Relaxed surfaces of Ba4Al6O13 (R32)

Miller indices refer to the conventional cell with roughly a = 5.2 Å, c = 46.5 Å. A slab's termination, or an adsorbate's site, needn't be the most stable one. Unless it was free, the lattice is the bulk crystal's, which may come from another functional.

A (0001) slab (6 Al, 4 Ba and 13 O atoms), relaxed in r2SCAN:
23
Lattice="5.186 0 0 -2.593 4.4912 0 0 0 29.3444" pbc="T T F"
O 0 0 7.914
Ba 0 2.994 8.178
Al 0 0 9.644
O 1.678 0.079 10.215
O 4.278 1.414 10.215
O 1.823 2.998 10.215
Al 2.593 1.497 10.699
O 2.593 1.497 12.443
Ba 0 2.994 12.452
Al 2.593 1.497 14.187
O 3.507 0.086 14.672
O 0.914 1.411 14.672
O 3.358 2.994 14.672
Al 0 0 15.157
O 0 0 16.901
Ba 0 2.994 16.892
Al 0 0 18.646
O 1.685 0.083 19.13
O 4.271 1.418 19.13
O 1.823 2.99 19.13
Al 2.593 1.497 19.7
Ba 0 2.994 21.166
O 2.593 1.497 21.43

A (01-12) slab (36 Al, 24 Ba and 78 O atoms), relaxed in r2SCAN with the first 48 atoms held:
138
Lattice="10.372 0 0 0 16.1403 0 0 0 29.0398" pbc="T T F"
O 0.766 15.307 12.313
O 5.952 15.307 12.313
Ba 2.593 1.353 12.726
Ba 7.779 1.353 12.726
Al 0 11.128 13.048
Al 5.186 11.128 13.048
O 4.437 3.547 13.146
O 9.623 3.547 13.146
O 1.676 10.629 13.058
O 6.862 10.629 13.058
O 0 12.842 13.371
O 5.186 12.842 13.371
Ba 2.593 5.569 13.522
Ba 7.779 5.569 13.522
Al 0 14.555 13.695
Al 5.186 14.555 13.695
O 3.506 15.014 13.868
O 8.692 15.014 13.868
O 2.593 8.097 13.999
O 7.779 8.097 13.999
Al 2.593 9.821 14.325
Al 7.779 9.821 14.325
O 4.259 10.389 14.333
O 9.445 10.389 14.333
O 1.666 3.252 14.707
O 6.852 3.252 14.707
Al 0 3.819 14.715
Al 5.186 3.819 14.715
O 0 5.544 15.041
O 5.186 5.544 15.041
O 0.913 14.767 15.172
O 6.099 14.767 15.172
Al 2.593 15.226 15.345
Al 7.779 15.226 15.345
Ba 0 8.072 15.518
Ba 5.186 8.072 15.518
O 2.593 0.799 15.668
O 7.779 0.799 15.668
O 1.844 10.094 15.894
O 7.03 10.094 15.894
Al 2.593 2.512 15.992
Al 7.779 2.512 15.992
O 4.269 3.012 15.982
O 9.455 3.012 15.982
Ba 0 12.288 16.314
Ba 5.186 12.288 16.314
O 3.359 14.474 16.727
O 8.545 14.474 16.727
O 8.288 0.825 8.318
Ba 6.15 2.162 8.508
Ba 10.369 2.257 8.524
O 4.177 11.019 8.609
O 9.393 11.118 8.624
O 2.596 13.587 8.624
O 7.128 4.443 8.694
O 1.662 4.273 8.751
O 8.003 13.787 8.808
Al 2.794 11.92 8.883
Al 8.044 12.102 8.871
Al 7.838 15.506 9.204
Ba 0.186 6.373 9.258
Ba 5.332 6.385 9.356
Al 2.402 15.027 9.468
O 6.124 15.851 9.502
O 1.007 15.984 9.478
O 6.819 11.354 9.814
Al 0.019 10.527 9.929
Al 5.252 10.551 9.912
O 1.636 11.247 9.924
O 0.18 8.779 10.047
O 5.418 8.808 10.075
Al 2.571 4.559 10.206
O 4.282 4.095 10.259
Al 7.776 4.603 10.297
O 9.483 4.154 10.351
O 2.566 6.311 10.565
O 3.521 15.316 10.71
O 8.709 15.532 10.777
O 7.611 6.266 10.865
Al 5.148 15.973 10.906
Al 10.348 16.065 10.937
Ba 2.661 8.862 11.128
Ba 7.842 8.877 11.171
O 4.925 1.539 11.268
O 10.329 1.643 11.261
O 6.852 3.563 11.421
Al 5.119 3.26 11.547
O 4.441 11.037 11.451
O 9.618 11.013 11.466
Al 0.033 3.357 11.609
O 1.725 3.798 11.594
Ba 7.767 13.204 11.918
Ba 2.605 13.007 12.173
Ba 5.202 0.633 16.866
Ba 10.355 0.438 17.123
O 4.317 9.843 17.444
Al 2.627 10.284 17.433
Al 7.71 10.382 17.492
O 1.839 2.628 17.574
O 7.034 2.604 17.589
O 9.444 10.082 17.623
O 2.552 11.999 17.775
O 7.512 12.102 17.777
Ba 0.062 4.764 17.869
Ba 5.254 4.778 17.912
Al 2.569 13.717 18.104
Al 7.741 13.809 18.133
O 10.204 7.376 18.174
O 0.931 14.251 18.262
O 6.114 14.469 18.332
O 5.157 7.329 18.474
Al 10.368 9.039 18.744
O 1.704 9.488 18.689
Al 5.164 9.081 18.833
O 6.874 9.544 18.78
O 8.012 4.832 18.966
O 2.773 4.861 18.993
O 4.228 2.392 19.116
Al 2.611 3.113 19.111
Al 7.844 3.09 19.128
O 9.411 2.285 19.226
O 8.718 13.93 19.537
O 3.601 13.797 19.562
Al 4.995 14.756 19.574
Ba 7.925 7.257 19.683
Ba 2.778 7.267 19.782
Al 0.059 14.275 19.835
Al 0.264 1.538 20.169
Al 5.385 1.721 20.158
O 0.225 15.994 20.233
O 9.722 9.196 20.348
O 4.253 9.368 20.287
O 5.187 0.055 20.421
O 1.613 2.523 20.416
O 6.769 2.621 20.431
Ba 2.589 11.384 20.518
Ba 8.741 11.478 20.527
O 0.509 12.815 20.72

A (10-11) slab (36 Al, 24 Ba and 78 O atoms), relaxed in r2SCAN with the first 52 atoms held:
138
Lattice="10.372 0 0 -2.593 15.9307 0 0 0 29.214" pbc="T T F"
O -0.749 4.861 12.167
O 4.437 4.861 12.167
Ba 2.593 2.637 12.371
Ba 7.779 2.637 12.371
O 0.766 0.422 12.58
O 5.952 0.422 12.58
Ba 0 14.138 12.789
Ba 5.186 14.138 12.789
O 1.844 11.913 12.994
O 7.03 11.913 12.994
Ba 0 9.867 13.193
Ba 5.186 9.867 13.193
O 0 7.305 13.434
O 5.186 7.305 13.434
Al 0 5.558 13.599
Al 5.186 5.558 13.599
O 1.666 5.011 13.748
O 6.852 5.011 13.748
Al 0 0.082 14.116
Al 5.186 0.082 14.116
O 3.506 0.571 14.155
O 8.692 0.571 14.155
O 2.593 14.277 14.28
O 7.779 14.277 14.28
Al 2.593 12.541 14.444
Al 7.779 12.541 14.444
O -0.917 12.064 14.592
O 4.269 12.064 14.592
O 4.269 5.133 15.04
O 9.455 5.133 15.04
Al 2.593 4.656 15.188
Al 7.779 4.656 15.188
O 2.593 2.92 15.352
O 7.779 2.92 15.352
O 0.913 0.695 15.477
O 6.099 0.695 15.477
Al 2.593 1.184 15.516
Al 7.779 1.184 15.516
O 1.666 12.186 15.884
O 6.852 12.186 15.884
Al 0 11.639 16.033
Al 5.186 11.639 16.033
O 0 9.892 16.198
O 5.186 9.892 16.198
Ba 0 7.33 16.44
Ba 5.186 7.33 16.44
O 1.844 5.283 16.639
O 7.03 5.283 16.639
Ba 0 3.059 16.843
Ba 5.186 3.059 16.843
O 3.359 0.844 17.052
O 8.545 0.844 17.052
O 0.616 15.445 8.018
O 8.768 0.153 8.116
Ba -0.162 1.965 8.107
Ba 2.398 13.916 8.431
Ba 7.926 13.763 8.521
O -0.981 11.472 8.602
O 4.936 10.603 8.822
Ba 7.52 9.625 8.88
Ba 2.798 9.379 9.029
O 5.125 13.635 9.06
O 9.378 4.448 9.199
O 4.261 4.56 9.303
O 8.008 7.141 9.389
Al 5.255 15.392 9.422
Al 8.024 5.465 9.458
Al 0.028 15.558 9.621
O 0.974 0.248 9.684
Al 2.802 5.308 9.654
O 2.6 6.98 9.724
Al 5.222 12.026 9.804
O 3.596 15.829 9.775
Al -0.091 12.044 9.974
O 1.645 11.628 10.051
O -0.145 13.823 10.098
O 6.945 11.962 10.202
O 1.601 4.358 10.426
O 6.887 4.804 10.547
Al -0.102 4.106 10.699
Al 5.244 4.195 10.69
O 3.565 0.32 10.929
O -0.339 2.365 10.874
O 6.24 15.649 10.901
Al 5.263 0.766 10.987
O 5.385 2.508 11.034
Al -0.051 0.621 11.055
O 4.219 12.026 11.276
Al 2.615 11.353 11.522
O -0.871 11.593 11.497
Al 7.779 11.28 11.574
O 7.544 9.538 11.654
O 2.744 9.598 11.727
Ba 7.747 7.051 12.117
Ba 2.631 7.101 12.296
Ba 2.542 14.489 17.243
Ba 7.806 14.539 17.26
Ba 2.63 10.155 17.472
Ba 7.782 10.154 17.468
O -0.746 12.248 17.52
O 4.482 12.305 17.528
O 2.928 7.611 17.758
O 7.848 7.596 17.963
Al 7.84 5.838 18.067
Al 2.627 5.905 18.09
O 9.479 5.224 18.184
O 4.14 5.052 18.434
O -0.028 14.662 18.543
Al 2.642 0.453 18.613
Al 7.744 0.593 18.643
O 4.894 14.816 18.619
O 0.974 1.029 18.673
O 6.231 1.512 18.89
Al -0.001 12.972 18.981
Al 5.141 13.118 18.994
O 1.693 12.54 19.092
O 6.861 12.807 19.142
O 6.863 5.257 19.394
O 1.54 5.91 19.474
Al -0.032 1.791 19.779
Al -0.027 5.216 19.753
O 3.54 1.172 19.912
Al 5.159 5.168 19.877
O 8.751 1.239 19.966
Al 4.978 2.013 19.959
O 0.07 3.444 20.077
O 2.724 10.113 20.11
O 7.66 10.194 20.064
Al 2.844 11.797 20.116
Al 7.929 11.866 20.1
O -0.934 12.562 20.385
O 4.264 12.64 20.416
O 5.238 3.538 20.671
Ba 7.416 7.726 20.659
O 4.956 6.603 20.834
Ba 2.786 7.762 20.786
O 9.281 5.855 20.971
Ba 7.925 3.723 21.122
